Relaxed structures from a DFT study of Ni(PF3)3 adsorbed on Ni/Si-terminated NiSi(111)

They can include metastable forms and reference structures, such as a clean host or a free molecule. Learned potentials proposed many of the starting structures, and made any amorphous part.

A slab (F9Ni57P3Si64), relaxed in rev-vdW-DF2 with the first 68 atoms held:
133
Lattice="12.7812 0 0 -2.3901 12.0786 0 0 0 25" pbc="T T F"
Si 12.391 1.375 6
Si 5.402 4.395 6
Si 11.195 7.415 6
Si 4.207 10.434 6
Ni 7.761 0.351 6.214
Ni 0.773 3.371 6.214
Ni 6.566 6.391 6.214
Ni -0.422 9.41 6.214
Si 2.795 2.331 6.349
Si 8.588 5.351 6.349
Si 1.6 8.37 6.349
Si 7.393 11.39 6.349
Si 8.068 2.721 6.425
Si 1.08 5.741 6.425
Si 6.873 8.76 6.425
Si -0.115 11.78 6.425
Ni 10.09 1.681 6.56
Ni 3.102 4.701 6.56
Ni 8.895 7.721 6.56
Ni 1.907 10.74 6.56
Si 5.46 0.657 6.774
Si 11.253 3.677 6.774
Si 4.265 6.697 6.774
Si 10.058 9.716 6.774
Ni 4.741 2.824 7.511
Ni 10.534 5.844 7.511
Ni 3.546 8.863 7.511
Ni 9.339 11.883 7.511
Ni 1.213 1.257 7.78
Ni 7.007 4.277 7.78
Ni 0.018 7.296 7.78
Ni 5.811 10.316 7.78
Si 7.483 0.404 8.517
Si 0.494 3.424 8.517
Si 6.288 6.443 8.517
Si -0.701 9.463 8.517
Ni 8.646 2.4 8.731
Ni 1.658 5.42 8.731
Ni 7.451 8.439 8.731
Ni 0.463 11.459 8.731
Si 10.668 1.36 8.866
Si 3.16 1.75 8.942
Si 3.68 4.379 8.866
Si 8.953 4.77 8.942
Si 9.473 7.399 8.866
Si 1.965 7.789 8.942
Si 2.485 10.419 8.866
Si 7.758 10.809 8.942
Ni 5.182 0.71 9.077
Ni 10.975 3.73 9.077
Ni 3.987 6.749 9.077
Ni 9.78 9.769 9.077
Si 6.345 2.706 9.291
Si -0.643 5.725 9.291
Si 5.15 8.745 9.291
Si -1.838 11.765 9.291
Ni -0.167 1.853 10.028
Ni 5.627 4.873 10.028
Ni -1.362 7.892 10.028
Ni 4.432 10.912 10.028
Ni 9.087 0.286 10.296
Ni 2.099 3.305 10.296
Ni 7.892 6.325 10.296
Ni 0.903 9.345 10.296
Si 8.368 2.453 11.033
Si 1.38 5.472 11.033
Si 7.173 8.492 11.033
Si 0.185 11.512 11.033
Ni 3.731 1.424 11.229
Ni 2.529 7.463 11.223
Ni 8.325 10.482 11.228
Ni 9.497 4.476 11.329
Si 5.731 0.344 11.411
Si 11.52 3.384 11.415
Si 4.03 3.799 11.437
Si 4.538 6.404 11.392
Si 9.837 6.839 11.443
Si 10.362 9.446 11.393
Si 11.015 0.772 11.488
Ni 6.043 2.727 11.55
Si 2.836 9.823 11.488
Ni -0.937 5.758 11.586
Ni 4.86 8.778 11.581
Ni -2.134 11.806 11.573
Si 1.447 1.716 11.783
Si 0.246 7.764 11.789
Si 6.04 10.777 11.793
Si 7.214 4.735 11.905
Ni 7.676 0.876 12.516
Ni 0.709 3.888 12.505
Ni -0.489 9.947 12.535
Ni 6.452 6.932 12.573
Ni 2.933 5.331 12.842
Ni 8.77 8.422 12.811
Ni 9.93 2.319 12.859
Ni 1.747 11.373 12.851
Si 3.405 1.335 13.633
Ni 4.488 3.438 13.629
Si 2.225 7.405 13.622
Si 8.01 10.439 13.637
Ni 11.495 0.456 13.722
Ni 10.322 6.451 13.665
Ni 3.302 9.525 13.724
Si 9.214 4.302 13.757
Si 6.418 2.31 13.878
Si -0.503 5.334 13.926
Si -1.754 11.383 13.942
Ni 1.054 1.583 13.97
Si 11.917 2.832 14.004
Si 4.828 5.901 13.952
Si 8.118 6.659 14.041
Ni -0.132 7.622 13.981
Si 5.229 8.423 13.979
Si 10.726 8.864 14.004
Ni 5.646 10.686 13.988
Si 3.695 11.889 14.02
Si 9.27 0.518 14.235
Si 2.276 3.503 14.22
Ni 6.779 4.654 14.292
Si 1.084 9.559 14.255
Ni 8.862 5.479 15.782
P 6.307 4.479 16.356
F 4.854 3.875 16.605
F 9.907 2.569 16.797
F 7.608 8.263 16.821
P 9.925 4.13 17.012
P 8.709 7.153 17.046
F 11.484 4.335 17.141
F 9.966 8.101 17.129
F 7.023 3.438 17.324
F 6.114 5.689 17.372
F 9.589 4.143 18.551
F 8.5 6.942 18.593

A slab (F9Ni57P3Si64), relaxed in rev-vdW-DF2 with the first 68 atoms held:
133
Lattice="12.7812 0 0 -2.3901 12.0786 0 0 0 25" pbc="T T F"
Si 12.391 1.375 6
Si 5.402 4.395 6
Si 11.195 7.415 6
Si 4.207 10.434 6
Ni 7.761 0.351 6.214
Ni 0.773 3.371 6.214
Ni 6.566 6.391 6.214
Ni -0.422 9.41 6.214
Si 2.795 2.331 6.349
Si 8.588 5.351 6.349
Si 1.6 8.37 6.349
Si 7.393 11.39 6.349
Si 8.068 2.721 6.425
Si 1.08 5.741 6.425
Si 6.873 8.76 6.425
Si -0.115 11.78 6.425
Ni 10.09 1.681 6.56
Ni 3.102 4.701 6.56
Ni 8.895 7.721 6.56
Ni 1.907 10.74 6.56
Si 5.46 0.657 6.774
Si 11.253 3.677 6.774
Si 4.265 6.697 6.774
Si 10.058 9.716 6.774
Ni 4.741 2.824 7.511
Ni 10.534 5.844 7.511
Ni 3.546 8.863 7.511
Ni 9.339 11.883 7.511
Ni 1.213 1.257 7.78
Ni 7.007 4.277 7.78
Ni 0.018 7.296 7.78
Ni 5.811 10.316 7.78
Si 7.483 0.404 8.517
Si 0.494 3.424 8.517
Si 6.288 6.443 8.517
Si -0.701 9.463 8.517
Ni 8.646 2.4 8.731
Ni 1.658 5.42 8.731
Ni 7.451 8.439 8.731
Ni 0.463 11.459 8.731
Si 10.668 1.36 8.866
Si 3.16 1.75 8.942
Si 3.68 4.379 8.866
Si 8.953 4.77 8.942
Si 9.473 7.399 8.866
Si 1.965 7.789 8.942
Si 2.485 10.419 8.866
Si 7.758 10.809 8.942
Ni 5.182 0.71 9.077
Ni 10.975 3.73 9.077
Ni 3.987 6.749 9.077
Ni 9.78 9.769 9.077
Si 6.345 2.706 9.291
Si -0.643 5.725 9.291
Si 5.15 8.745 9.291
Si -1.838 11.765 9.291
Ni -0.167 1.853 10.028
Ni 5.627 4.873 10.028
Ni -1.362 7.892 10.028
Ni 4.432 10.912 10.028
Ni 9.087 0.286 10.296
Ni 2.099 3.305 10.296
Ni 7.892 6.325 10.296
Ni 0.903 9.345 10.296
Si 8.368 2.453 11.033
Si 1.38 5.472 11.033
Si 7.173 8.492 11.033
Si 0.185 11.512 11.033
Ni 3.725 1.418 11.227
Ni 9.515 4.451 11.239
Ni 2.527 7.467 11.23
Ni 8.325 10.479 11.238
Si 5.737 0.357 11.421
Si 11.522 3.374 11.418
Si 4.541 6.402 11.414
Si 10.34 9.427 11.402
Si 11.012 0.772 11.487
Si 4.027 3.79 11.488
Si 9.815 6.826 11.472
Si 2.832 9.836 11.486
Ni 6.047 2.739 11.571
Ni -0.947 5.751 11.553
Ni 4.85 8.783 11.577
Ni -2.139 11.805 11.559
Si 1.441 1.719 11.788
Si 7.227 4.745 11.794
Si 0.239 7.752 11.811
Si 6.037 10.783 11.793
Ni 7.677 0.893 12.542
Ni 0.69 3.899 12.521
Ni 6.474 6.937 12.549
Ni -0.495 9.938 12.504
Ni 9.932 2.326 12.859
Ni 2.943 5.35 12.852
Ni 8.771 8.385 12.881
Ni 1.743 11.387 12.868
Si 3.407 1.363 13.63
Si 9.198 4.372 13.644
Si 2.239 7.428 13.615
Si 8 10.418 13.644
Ni 11.497 0.45 13.714
Ni 4.5 3.481 13.721
Ni 10.304 6.481 13.68
Ni 3.282 9.53 13.734
Si 6.428 2.345 13.94
Si -0.563 5.33 13.909
Si 5.205 8.386 13.948
Si -1.729 11.397 13.898
Ni 1.049 1.603 13.977
Si 11.891 2.829 14.03
Ni 6.834 4.635 13.986
Si 4.888 5.857 14.025
Ni -0.118 7.609 14.036
Ni 5.633 10.668 13.982
Si 3.698 11.903 14.018
Si 10.777 8.891 14.051
Si 9.277 0.499 14.229
Si 2.278 3.525 14.229
Si 8.093 6.545 14.208
Si 1.034 9.59 14.262
Ni -0.104 9.025 16.282
F 2.101 6.679 16.7
F 0.805 12.073 16.743
F 9.675 8.015 17.022
F 9.805 10.412 17.011
F -0.122 5.895 17.14
P 0.686 7.255 17.126
P 10.758 9.16 17.177
F 2.541 10.501 17.213
P 0.965 10.564 17.183
F 0.975 7.319 18.684
F 0.732 10.782 18.73
F 10.801 9.168 18.76

A slab (F9Ni57P3Si64), relaxed in rev-vdW-DF2 with the first 68 atoms held:
133
Lattice="12.7812 0 0 -2.3901 12.0786 0 0 0 25" pbc="T T F"
Si 12.391 1.375 6
Si 5.402 4.395 6
Si 11.195 7.415 6
Si 4.207 10.434 6
Ni 7.761 0.351 6.214
Ni 0.773 3.371 6.214
Ni 6.566 6.391 6.214
Ni -0.422 9.41 6.214
Si 2.795 2.331 6.349
Si 8.588 5.351 6.349
Si 1.6 8.37 6.349
Si 7.393 11.39 6.349
Si 8.068 2.721 6.425
Si 1.08 5.741 6.425
Si 6.873 8.76 6.425
Si -0.115 11.78 6.425
Ni 10.09 1.681 6.56
Ni 3.102 4.701 6.56
Ni 8.895 7.721 6.56
Ni 1.907 10.74 6.56
Si 5.46 0.657 6.774
Si 11.253 3.677 6.774
Si 4.265 6.697 6.774
Si 10.058 9.716 6.774
Ni 4.741 2.824 7.511
Ni 10.534 5.844 7.511
Ni 3.546 8.863 7.511
Ni 9.339 11.883 7.511
Ni 1.213 1.257 7.78
Ni 7.007 4.277 7.78
Ni 0.018 7.296 7.78
Ni 5.811 10.316 7.78
Si 7.483 0.404 8.517
Si 0.494 3.424 8.517
Si 6.288 6.443 8.517
Si -0.701 9.463 8.517
Ni 8.646 2.4 8.731
Ni 1.658 5.42 8.731
Ni 7.451 8.439 8.731
Ni 0.463 11.459 8.731
Si 10.668 1.36 8.866
Si 3.16 1.75 8.942
Si 3.68 4.379 8.866
Si 8.953 4.77 8.942
Si 9.473 7.399 8.866
Si 1.965 7.789 8.942
Si 2.485 10.419 8.866
Si 7.758 10.809 8.942
Ni 5.182 0.71 9.077
Ni 10.975 3.73 9.077
Ni 3.987 6.749 9.077
Ni 9.78 9.769 9.077
Si 6.345 2.706 9.291
Si -0.643 5.725 9.291
Si 5.15 8.745 9.291
Si -1.838 11.765 9.291
Ni -0.167 1.853 10.028
Ni 5.627 4.873 10.028
Ni -1.362 7.892 10.028
Ni 4.432 10.912 10.028
Ni 9.087 0.286 10.296
Ni 2.099 3.305 10.296
Ni 7.892 6.325 10.296
Ni 0.903 9.345 10.296
Si 8.368 2.453 11.033
Si 1.38 5.472 11.033
Si 7.173 8.492 11.033
Si 0.185 11.512 11.033
Ni 3.729 1.423 11.229
Ni 9.517 4.44 11.229
Ni 2.531 7.466 11.232
Ni 8.315 10.483 11.225
Si 5.752 0.374 11.4
Si 11.533 3.381 11.421
Si 4.542 6.396 11.418
Si 10.332 9.424 11.414
Si 11.014 0.777 11.48
Si 4.028 3.791 11.488
Si 9.819 6.813 11.492
Si 2.833 9.837 11.467
Ni 6.051 2.745 11.569
Ni -0.941 5.761 11.571
Ni 4.849 8.772 11.555
Ni -2.135 11.801 11.57
Si 1.441 1.723 11.79
Si 7.231 4.748 11.794
Si 0.244 7.761 11.792
Si 6.022 10.786 11.838
Ni 7.693 0.897 12.546
Ni 0.693 3.914 12.541
Ni 6.482 6.938 12.541
Ni -0.505 9.95 12.538
Ni 1.759 11.392 12.85
Ni 9.933 2.336 12.863
Ni 2.946 5.35 12.855
Ni 8.736 8.383 12.857
Si 3.416 1.364 13.635
Si 9.201 4.388 13.632
Si 2.225 7.402 13.638
Si 8.011 10.464 13.603
Ni 11.496 0.479 13.705
Ni 4.512 3.481 13.718
Ni 10.298 6.507 13.723
Ni 3.317 9.516 13.684
Si 6.454 2.358 13.925
Si -0.559 5.363 13.94
Si 5.262 8.411 13.92
Si -1.759 11.405 13.935
Ni 1.049 1.611 13.979
Si 11.888 2.842 14.026
Ni 6.839 4.646 13.983
Si 4.895 5.873 14.027
Ni -0.146 7.652 13.983
Si 10.691 8.883 14.023
Si 3.72 11.909 13.98
Ni 5.661 10.705 14.084
Si 2.293 3.524 14.227
Si 8.081 6.558 14.237
Si 1.101 9.566 14.217
Si 9.278 0.577 14.312
Ni 6.204 12.026 16.41
F 9.12 3.075 16.828
F 8.662 9.955 16.757
F 3.178 10.988 16.991
F 11.688 0.132 17.232
F 6.827 2.51 17.231
F 4.787 9.216 17.158
P 8.252 1.821 17.256
P 4.728 10.793 17.258
P 7.997 11.31 17.251
F 8.501 1.935 18.814
F 4.648 10.874 18.839
F 7.998 10.979 18.798

A slab (F9Ni57P3Si64), relaxed in rev-vdW-DF2 with the first 68 atoms held:
133
Lattice="12.7812 0 0 -2.3901 12.0786 0 0 0 25" pbc="T T F"
Si 12.391 1.375 6
Si 5.402 4.395 6
Si 11.195 7.415 6
Si 4.207 10.434 6
Ni 7.761 0.351 6.214
Ni 0.773 3.371 6.214
Ni 6.566 6.391 6.214
Ni -0.422 9.41 6.214
Si 2.795 2.331 6.349
Si 8.588 5.351 6.349
Si 1.6 8.37 6.349
Si 7.393 11.39 6.349
Si 8.068 2.721 6.425
Si 1.08 5.741 6.425
Si 6.873 8.76 6.425
Si -0.115 11.78 6.425
Ni 10.09 1.681 6.56
Ni 3.102 4.701 6.56
Ni 8.895 7.721 6.56
Ni 1.907 10.74 6.56
Si 5.46 0.657 6.774
Si 11.253 3.677 6.774
Si 4.265 6.697 6.774
Si 10.058 9.716 6.774
Ni 4.741 2.824 7.511
Ni 10.534 5.844 7.511
Ni 3.546 8.863 7.511
Ni 9.339 11.883 7.511
Ni 1.213 1.257 7.78
Ni 7.007 4.277 7.78
Ni 0.018 7.296 7.78
Ni 5.811 10.316 7.78
Si 7.483 0.404 8.517
Si 0.494 3.424 8.517
Si 6.288 6.443 8.517
Si -0.701 9.463 8.517
Ni 8.646 2.4 8.731
Ni 1.658 5.42 8.731
Ni 7.451 8.439 8.731
Ni 0.463 11.459 8.731
Si 10.668 1.36 8.866
Si 3.16 1.75 8.942
Si 3.68 4.379 8.866
Si 8.953 4.77 8.942
Si 9.473 7.399 8.866
Si 1.965 7.789 8.942
Si 2.485 10.419 8.866
Si 7.758 10.809 8.942
Ni 5.182 0.71 9.077
Ni 10.975 3.73 9.077
Ni 3.987 6.749 9.077
Ni 9.78 9.769 9.077
Si 6.345 2.706 9.291
Si -0.643 5.725 9.291
Si 5.15 8.745 9.291
Si -1.838 11.765 9.291
Ni -0.167 1.853 10.028
Ni 5.627 4.873 10.028
Ni -1.362 7.892 10.028
Ni 4.432 10.912 10.028
Ni 9.087 0.286 10.296
Ni 2.099 3.305 10.296
Ni 7.892 6.325 10.296
Ni 0.903 9.345 10.296
Si 8.368 2.453 11.033
Si 1.38 5.472 11.033
Si 7.173 8.492 11.033
Si 0.185 11.512 11.033
Ni 3.731 1.419 11.21
Ni 9.523 4.445 11.205
Ni 2.532 7.462 11.224
Ni 8.323 10.486 11.222
Si 5.756 0.374 11.398
Si 11.532 3.383 11.411
Si 4.544 6.406 11.384
Si 10.343 9.432 11.408
Si 11.016 0.774 11.492
Si 4.037 3.773 11.531
Si 9.823 6.815 11.482
Si 2.838 9.827 11.479
Ni 6.061 2.75 11.611
Ni -0.937 5.766 11.574
Ni 4.861 8.783 11.578
Ni -2.129 11.809 11.576
Si 1.446 1.727 11.788
Si 7.236 4.742 11.81
Si 0.246 7.765 11.795
Si 6.031 10.798 11.793
Ni 0.688 3.914 12.531
Ni 6.486 6.937 12.547
Ni -0.502 9.953 12.539
Ni 7.676 0.929 12.597
Ni 9.935 2.343 12.849
Ni 8.747 8.392 12.841
Ni 1.736 11.382 12.826
Ni 2.942 5.346 12.856
Si 3.426 1.383 13.603
Si 9.257 4.423 13.582
Si 2.223 7.413 13.631
Si 8.011 10.448 13.623
Ni 11.501 0.48 13.724
Ni 10.322 6.534 13.718
Ni 3.312 9.53 13.716
Ni 4.5 3.532 13.83
Si 4.895 5.898 13.938
Si 5.251 8.419 13.949
Si -1.747 11.409 13.945
Si 3.684 11.882 13.949
Ni 1.053 1.614 13.977
Si 6.375 2.321 14.033
Si 11.891 2.854 14.03
Ni 6.862 4.68 14.036
Si -0.55 5.365 13.95
Ni -0.136 7.657 13.988
Si 10.704 8.899 14.023
Ni 5.654 10.692 13.979
Si 2.257 3.537 14.24
Si 8.116 6.587 14.205
Si 1.096 9.58 14.24
Si 9.291 0.539 14.264
Ni 6.031 3.396 16.15
F 9.261 3.675 16.574
F 4.478 0.611 16.718
F 3.981 5.95 16.792
P 5.7 1.545 17.09
P 7.81 4.068 17.076
F 6.832 0.447 17.157
P 4.537 4.514 17.178
F 8.076 5.596 17.385
F 3.148 3.819 17.483
F 5.414 1.633 18.642
F 7.987 3.544 18.562
F 4.917 4.865 18.676
